Relaxed point defects in Zn3TeS2 (Cc)

Each is one defect in a periodic cell, named by the atoms that it adds and removes. Nearby atoms may have rearranged, and its site needn't be the most stable one. Unless it was free, the lattice is the bulk crystal's, which may come from another functional.

La in place of one Zn atom (LaS16Te8Zn23, charge +1), loosely relaxed in r2SCAN:
48
Lattice="-5.7238 5.9725 6.4963 -5.7238 -5.9725 6.4963 8.0589 5.9725 6.4901" pbc="T T T"
La -0.433 2.041 2.98
Zn -1.258 -1.168 3.349
S -2.405 0.699 4.314
S 1.685 3.172 4.322
Zn -5.539 3.222 6.536
Zn -2.068 -2.792 6.584
Zn -5.492 -1.085 6.615
Zn -2.38 0.968 6.643
Zn -2.058 4.759 6.638
Zn 1.475 3.243 6.662
Zn 4.828 4.838 6.737
Te 0.146 1.1 7.339
S 3.669 2.946 7.433
S -3.344 2.963 7.376
S 0.146 5.045 7.354
S 7.054 5.088 7.445
S -3.322 -1.008 7.463
Zn -3.254 2.862 9.711
Zn -0.017 5.001 9.703
Zn -3.313 -0.823 9.809
Zn 3.747 2.825 9.783
Zn 0.29 8.865 9.757
Zn 0.274 1.266 9.917
Zn 3.548 7.178 9.931
Zn -6.654 1.051 9.974
Zn -2.988 7.206 10.022
Te -7.741 -1.258 10.543
S 2.537 0.957 10.494
S -1.056 3.093 10.526
Te 2.432 4.923 10.545
S -4.423 1.056 10.644
Te -4.448 5.034 10.633
S -0.836 6.989 10.648
Te -0.868 -0.936 10.655
S -7.871 2.909 10.721
S 2.463 9.08 10.656
Zn 2.309 0.992 12.769
Zn -1.019 3.224 12.852
Zn -4.582 1.033 13.002
Zn -1.113 6.98 13.012
Zn -4.374 4.835 13.239
S 1.247 2.985 13.453
Te -2.117 1.095 13.85
S -2.13 5.027 13.836
Te -9.041 1.041 13.896
S -5.585 2.958 13.89
Te 1.337 7.046 13.876
Zn -2.154 4.944 16.204

La in place of one Zn atom (LaS16Te8Zn23, charge -1), loosely relaxed in r2SCAN:
48
Lattice="-5.7238 5.9725 6.4963 -5.7238 -5.9725 6.4963 8.0589 5.9725 6.4901" pbc="T T T"
La -0.619 1.419 2.69
Zn -2.277 -1.207 3.366
S 1.427 2.976 4.162
S -2.519 0.861 4.583
Zn -5.384 3.29 6.435
Zn 1.463 3.165 6.497
Zn -2.014 4.751 6.549
Zn -5.427 -1.013 6.615
Zn -2.369 0.979 6.85
S 3.662 2.965 7.266
S 0.205 5.003 7.306
Te 0.174 1.062 7.382
S -3.29 -1.034 7.548
S -3.276 3.001 7.463
Zn 5.157 4.882 7.539
Zn 3.778 2.86 9.603
Zn 0.004 4.967 9.658
Zn -3.29 2.876 9.802
Zn 0.218 8.927 9.805
Zn -3.331 -0.992 9.908
Zn 0.194 1.125 9.946
Zn 3.562 7.272 9.944
Zn -6.667 1.006 9.996
Zn -3.079 7.04 10.094
S 2.557 1.006 10.256
Te -7.701 -1.36 10.452
S -1.036 3.072 10.507
Te 2.46 4.963 10.505
Te -4.607 4.942 10.647
S -0.855 6.945 10.607
S 2.445 9.147 10.583
S -4.418 0.992 10.671
Te -0.934 -0.986 10.866
S -7.938 2.73 10.923
Zn 2.577 1.162 12.483
Zn -0.878 3.236 12.825
Zn -4.527 1.024 13.028
Zn -1.047 7.007 12.968
Zn -7.712 3.16 13.213
Zn -4.308 4.839 13.216
S 1.391 3.017 13.389
S 1.723 11.259 13.501
S -2.043 5.03 13.764
Te -8.933 1.007 13.931
Te -2.028 1.15 13.86
S -5.495 2.962 13.942
Te 1.405 7.148 13.873
Zn -2.085 4.973 16.144

La in place of one Zn atom (LaS16Te8Zn23, atomic moments summing to 0.6 μB), relaxed in r2SCAN:
48
Lattice="-5.7238 5.9725 6.4963 -5.7238 -5.9725 6.4963 8.0589 5.9725 6.4901" pbc="T T T"
La -0.497 1.813 2.947
Zn -1.318 -1.029 3.383
S 1.607 3.102 4.304
S -2.537 0.799 4.49
Zn -5.507 3.246 6.486
Zn -2.067 -2.786 6.572
Zn -5.5 -1.108 6.626
Zn 1.482 3.223 6.629
Zn -2.05 4.773 6.61
Zn 4.867 4.848 6.699
Zn -2.454 1.002 6.751
Te 0.118 1.109 7.347
S 7.101 5.093 7.321
S -3.349 3.022 7.443
S 3.691 2.961 7.399
S 0.16 5.032 7.351
S -3.34 -1.03 7.5
Zn 3.787 2.843 9.748
Zn -0.016 4.975 9.705
Zn 0.27 8.873 9.745
Zn -3.383 -0.894 9.839
Zn -3.275 2.876 9.769
Zn 0.297 1.258 9.914
Zn -6.669 1.046 9.98
Zn -2.99 7.185 10.024
Zn 3.521 7.197 9.977
S 2.575 0.973 10.443
Te -7.711 -1.301 10.519
S -1.052 3.069 10.535
Te 2.432 4.912 10.534
Te -0.908 -0.931 10.62
S -0.822 6.983 10.633
S 2.439 9.115 10.612
S -4.43 1.035 10.66
S -7.847 2.954 10.703
Te -4.41 5.046 10.666
Zn 2.318 0.985 12.713
Zn -0.971 3.211 12.865
Zn -4.569 1.034 13.02
Zn -1.084 6.984 13.002
Zn -4.348 4.867 13.25
S 1.274 2.962 13.471
S -2.092 5.023 13.828
Te -9.036 1.037 13.882
Te -2.092 1.093 13.88
S -5.571 2.977 13.882
Te 1.37 7.058 13.868
Zn -2.113 4.952 16.19

La in place of one Zn atom (LaS16Te8Zn23, charge -3), relaxed in r2SCAN:
48
Lattice="-5.7238 5.9725 6.4963 -5.7238 -5.9725 6.4963 8.0589 5.9725 6.4901" pbc="T T T"
La -0.63 2.109 2.689
Zn -1.337 -1.095 3.541
S 1.534 3.077 4.331
S -2.277 0.77 4.554
Zn -5.285 3.381 6.135
Zn -5.51 5.683 6.292
Zn -5.519 -0.863 6.469
Zn -2.221 -2.832 6.578
Zn 1.426 3.161 6.656
Zn -2.114 4.721 6.688
Zn -2.228 0.9 6.816
Zn 4.595 4.893 6.822
S -3.238 2.845 7.43
S 0.092 4.951 7.352
S -3.368 -1.018 7.507
Te 0.269 0.966 7.481
S 3.606 2.9 7.477
S 6.503 5.672 7.884
Zn 4.313 7.717 9.393
Zn -3.118 2.789 9.749
Zn 0.278 8.719 9.668
Zn 0.114 4.878 9.761
Zn -3.34 -0.948 9.865
Zn -6.731 1.095 9.853
Zn 3.574 2.882 9.893
Zn 0.262 1.247 10.092
Zn -3.084 7.137 10.067
S 2.5 8.917 10.259
Te 2.621 5.227 10.354
S -4.505 0.992 10.509
Te -7.825 -1.159 10.562
S -1.008 3.072 10.577
Te -4.456 4.915 10.621
S -0.892 6.899 10.627
Te -0.84 -1.086 10.688
S 2.49 0.979 10.676
S -7.963 2.906 10.731
Zn -4.816 0.928 12.877
Zn -1.084 6.981 13.001
S 1.407 3.176 13.208
Zn -4.326 4.702 13.207
Te -2.385 1.13 13.408
S -5.717 2.904 13.809
Te 1.375 7.317 13.762
S -2.113 5.05 13.858
Te -9.119 0.987 13.972
Zn -0.683 3.207 14.109
Zn -2.309 5.046 16.229

La in place of one Zn atom (LaS16Te8Zn23, charge -2, atomic moments summing to 0.5 μB), relaxed in r2SCAN:
48
Lattice="-5.7238 5.9725 6.4963 -5.7238 -5.9725 6.4963 8.0589 5.9725 6.4901" pbc="T T T"
La -0.586 1.307 2.696
Zn -2.03 -1.224 3.359
S 1.397 2.989 4.127
S -2.564 0.856 4.555
Zn 1.382 3.138 6.442
Zn -5.422 3.303 6.463
Zn -5.504 -1.036 6.642
Zn -2.058 4.779 6.555
Zn -2.436 0.963 6.809
S 3.567 2.917 7.144
Te 0.115 1.04 7.333
S 0.17 4.992 7.302
S -3.341 -1.049 7.54
S -3.3 3 7.466
Zn 5.112 4.771 7.632
Zn 3.96 3.105 9.495
Zn -0.015 4.966 9.659
Zn -3.264 2.858 9.802
Zn 0.241 8.956 9.838
Zn -3.319 -1.006 9.892
Zn 0.298 1.144 9.902
Zn 3.523 7.266 9.958
Zn -6.661 1.001 10.059
Zn -3.059 7.077 10.124
S 2.66 1.144 10.209
Te -7.693 -1.377 10.468
S -1.019 3.044 10.495
Te 2.41 4.978 10.531
S -0.835 6.97 10.594
S 2.461 9.175 10.6
S -4.394 0.976 10.673
Te -4.522 4.957 10.661
Te -0.925 -0.939 10.841
S -7.838 2.753 10.995
Zn 2.535 1.174 12.445
Zn -0.895 3.185 12.823
Zn -4.522 1.003 13.036
Zn -1.088 6.977 12.952
Zn -4.292 4.827 13.227
Zn -7.701 3.155 13.261
S 1.353 2.981 13.429
S 1.65 11.27 13.448
S -2.032 4.994 13.793
Te -2.031 1.086 13.865
Te 1.367 7.158 13.908
Te -8.986 1.01 13.953
S -5.474 2.95 13.973
Zn -2.079 5.041 16.19

La in place of one Zn atom (LaS16Te8Zn23, charge +1), relaxed in HSE06:
48
Lattice="-5.7238 5.9725 6.4963 -5.7238 -5.9725 6.4963 8.0589 5.9725 6.4901" pbc="T T T"
La -0.413 2.021 2.977
Zn -1.258 -1.173 3.35
S -2.394 0.712 4.297
S 1.666 3.173 4.323
Zn -5.535 3.227 6.539
Zn -2.062 -2.8 6.589
Zn -5.493 -1.077 6.611
Zn -2.381 0.963 6.635
Zn -2.065 4.759 6.628
Zn 1.465 3.24 6.666
Zn 4.829 4.844 6.725
Te 0.135 1.106 7.343
S -3.339 2.958 7.38
S 3.668 2.951 7.42
S 0.138 5.045 7.358
S -3.321 -1.015 7.462
S 7.051 5.086 7.457
Zn -3.26 2.882 9.719
Zn -0.003 5.001 9.705
Zn -3.317 -0.825 9.809
Zn 3.751 2.814 9.768
Zn 0.287 8.861 9.759
Zn 0.28 1.265 9.917
Zn 3.548 7.188 9.935
Zn -6.649 1.038 9.979
Zn -2.994 7.212 10.015
Te -7.737 -1.287 10.527
S 2.539 0.953 10.506
S -1.055 3.093 10.522
Te 2.455 4.923 10.534
Te -0.868 -0.941 10.644
S -4.418 1.062 10.65
Te -4.454 5.062 10.63
S -0.843 6.985 10.648
S -7.873 2.898 10.722
S 2.46 9.092 10.659
Zn 2.297 0.993 12.783
Zn -1.008 3.218 12.852
Zn -4.585 1.034 13.01
Zn -1.113 6.979 13.014
Zn -4.381 4.849 13.233
S 1.253 2.991 13.49
S -2.131 5.017 13.825
Te -9.062 1.034 13.898
Te -2.116 1.095 13.856
S -5.58 2.965 13.895
Te 1.34 7.049 13.883
Zn -2.153 4.944 16.193

La in place of one Zn atom (LaS16Te8Zn23, atomic moments summing to 0.6 μB), relaxed in HSE06:
48
Lattice="-5.7238 5.9725 6.4963 -5.7238 -5.9725 6.4963 8.0589 5.9725 6.4901" pbc="T T T"
La -0.484 1.797 2.928
Zn -1.328 -1.05 3.405
S 1.591 3.091 4.294
S -2.525 0.806 4.483
Zn -5.513 3.25 6.494
Zn -2.06 -2.792 6.576
Zn -5.489 -1.101 6.618
Zn 1.478 3.208 6.625
Zn -2.05 4.763 6.596
Zn 4.88 4.853 6.698
Zn -2.448 1.005 6.753
Te 0.123 1.099 7.35
S 0.161 5.023 7.346
S 7.111 5.106 7.336
S -3.354 3.022 7.448
S 3.696 2.96 7.384
S -3.331 -1.035 7.498
Zn 3.779 2.841 9.734
Zn -0.005 4.977 9.694
Zn 0.269 8.876 9.741
Zn -3.39 -0.903 9.841
Zn -3.271 2.883 9.776
Zn 0.294 1.249 9.914
Zn -6.668 1.022 9.981
Zn -2.993 7.177 10.012
Zn 3.523 7.2 9.975
S 2.574 0.967 10.432
Te -7.696 -1.342 10.508
S -1.044 3.071 10.531
Te 2.442 4.912 10.531
Te -0.913 -0.939 10.621
S -0.82 6.983 10.624
S 2.437 9.119 10.617
S -4.429 1.039 10.664
S -7.858 2.927 10.706
Te -4.43 5.054 10.665
Zn 2.325 0.987 12.705
Zn -0.968 3.205 12.861
Zn -4.563 1.024 13.024
Zn -1.079 6.98 12.993
Zn -4.35 4.863 13.247
S 1.283 2.966 13.468
S -2.09 5.02 13.822
Te -9.031 1.031 13.874
Te -2.089 1.085 13.88
S -5.567 2.969 13.877
Te 1.372 7.057 13.87
Zn -2.097 4.945 16.191

La in place of one Zn atom (LaS16Te8Zn23, charge -1), loosely relaxed in HSE06:
48
Lattice="-5.7238 5.9725 6.4963 -5.7238 -5.9725 6.4963 8.0589 5.9725 6.4901" pbc="T T T"
La -0.606 1.422 2.68
Zn -2.253 -1.208 3.388
S 1.399 2.968 4.159
S -2.494 0.881 4.57
Zn 1.457 3.163 6.497
Zn -5.392 3.303 6.456
Zn -2.016 4.761 6.536
Zn -5.436 -1.003 6.618
Zn -2.362 0.986 6.846
S 3.668 2.976 7.252
S 0.203 5.004 7.307
Te 0.174 1.064 7.375
S -3.294 -1.03 7.543
S -3.273 3.01 7.463
Zn 5.169 4.883 7.547
Zn 3.78 2.856 9.592
Zn 0.02 4.968 9.658
Zn -3.291 2.884 9.802
Zn 0.214 8.937 9.808
Zn -3.337 -1.004 9.905
Zn 0.19 1.117 9.942
Zn 3.571 7.273 9.937
Zn -6.666 0.993 10.003
Zn -3.087 7.035 10.096
S 2.553 1.003 10.246
Te -7.686 -1.394 10.443
S -1.033 3.073 10.503
Te 2.485 4.961 10.509
Te -4.641 4.946 10.633
S -0.857 6.948 10.601
S 2.443 9.142 10.599
S -4.414 0.991 10.665
Te -0.947 -0.989 10.892
S -7.949 2.715 10.928
Zn 2.583 1.167 12.48
Zn -0.883 3.229 12.825
Zn -4.527 1.025 13.023
Zn -1.049 7.007 12.966
Zn -7.72 3.16 13.218
Zn -4.308 4.846 13.2
S 1.391 3.018 13.399
S 1.73 11.279 13.532
Te -2.028 1.13 13.85
S -2.043 5.025 13.769
Te -8.949 1.001 13.934
S -5.494 2.967 13.937
Te 1.402 7.154 13.879
Zn -2.08 4.963 16.154

La in place of one Zn atom (LaS16Te8Zn23, charge -3), relaxed in HSE06:
48
Lattice="-5.7238 5.9725 6.4963 -5.7238 -5.9725 6.4963 8.0589 5.9725 6.4901" pbc="T T T"
La -0.628 2.113 2.688
Zn -1.338 -1.103 3.536
S 1.528 3.076 4.328
S -2.262 0.77 4.551
Zn -5.296 3.379 6.14
Zn -5.517 5.707 6.298
Zn -5.506 -0.864 6.448
Zn -2.225 -2.833 6.578
Zn 1.416 3.159 6.659
Zn -2.126 4.724 6.679
Zn -2.218 0.9 6.818
Zn 4.603 4.892 6.82
S -3.244 2.844 7.437
S 0.086 4.954 7.365
S -3.362 -1.018 7.513
Te 0.274 0.959 7.495
S 3.605 2.9 7.473
S 6.495 5.712 7.894
Zn 4.311 7.709 9.391
Zn 0.276 8.72 9.671
Zn -6.743 1.077 9.844
Zn -3.119 2.794 9.76
Zn 0.124 4.879 9.776
Zn -3.334 -0.94 9.877
Zn 3.563 2.892 9.89
Zn 0.253 1.24 10.107
Zn -3.09 7.128 10.067
Te 2.636 5.255 10.341
S 2.501 8.911 10.262
S -4.514 0.999 10.513
Te -7.838 -1.176 10.557
S -1.005 3.073 10.607
Te -4.462 4.917 10.627
S -0.892 6.901 10.628
Te -0.843 -1.095 10.691
S 2.489 0.984 10.676
S -7.972 2.891 10.726
Zn -4.829 0.934 12.878
Zn -1.082 6.981 12.999
S 1.443 3.153 13.182
Zn -4.319 4.7 13.209
Te -2.387 1.136 13.391
S -5.72 2.91 13.813
Te 1.377 7.306 13.755
S -2.103 5.046 13.859
Te -9.118 0.986 13.965
Zn -0.662 3.203 14.074
Zn -2.313 5.041 16.232

La in place of one Zn atom (LaS16Te8Zn23, charge -2, atomic moments summing to 0.5 μB), relaxed in HSE06:
48
Lattice="-5.7238 5.9725 6.4963 -5.7238 -5.9725 6.4963 8.0589 5.9725 6.4901" pbc="T T T"
La -0.56 1.321 2.677
Zn -2.021 -1.233 3.364
S 1.389 2.983 4.117
S -2.541 0.856 4.535
Zn 1.363 3.131 6.437
Zn -5.428 3.313 6.477
Zn -2.056 4.778 6.546
Zn -5.496 -1.021 6.646
Zn -2.43 0.967 6.798
S 7.376 5.317 6.982
S 3.556 2.919 7.135
Te 0.113 1.034 7.348
S 0.169 4.993 7.311
S -3.33 -1.047 7.54
S -3.301 3.003 7.468
Zn 5.103 4.774 7.606
Zn 3.958 3.109 9.486
Zn -0.012 4.966 9.665
Zn -3.27 2.865 9.806
Zn 0.243 8.965 9.836
Zn -3.316 -1.007 9.894
Zn 0.291 1.13 9.915
Zn 3.525 7.267 9.957
Zn -6.659 0.983 10.056
Zn -3.061 7.065 10.121
S 2.66 1.144 10.195
Te -7.686 -1.397 10.459
S -1.021 3.042 10.499
Te 2.417 4.978 10.54
S -0.832 6.975 10.593
S 2.463 9.184 10.608
S -4.394 0.978 10.674
Te -4.548 4.954 10.662
Te -0.923 -0.945 10.871
S -7.843 2.732 11
Zn 2.537 1.187 12.438
Zn -0.898 3.174 12.828
Zn -4.529 1.005 13.035
Zn -1.085 6.979 12.957
Zn -4.298 4.837 13.226
Zn -7.702 3.152 13.266
S 1.356 2.997 13.425
S -2.033 4.989 13.786
Te -8.991 1.004 13.945
Te -2.044 1.076 13.869
Te 1.363 7.161 13.912
S -5.473 2.955 13.97
Zn -2.067 5.038 16.185
